Relaxed crystal structures

Mg2RuAl (F-43m), relaxed in r2SCAN:
{"group": "F-43m", "cell": {"a": 6.314}, "sites": [["Mg", "4a", 0, 0, 0], ["Mg", "4c", 0.25, 0.25, 0.25], ["Ru", "4b", 0.5, 0.5, 0.5], ["Al", "4d", 0.75, 0.75, 0.75]]}

RuBe2Al (Fm-3m), relaxed in PBEsol:
{"group": "Fm-3m", "cell": {"a": 5.559}, "sites": [["Ru", "4a", 0, 0, 0], ["Al", "4b", 0.5, 0.5, 0.5], ["Be", "8c", 0.25, 0.25, 0.25]]}

LiOsAl2 (P4/mmm), relaxed in PBEsol:
{"group": "P4/mmm", "cell": {"a": 3.096, "c": 5.8}, "sites": [["Os", "1a", 0, 0, 0], ["Li", "1b", 0, 0, 0.5], ["Al", "2h", 0.5, 0.5, 0.2354]]}
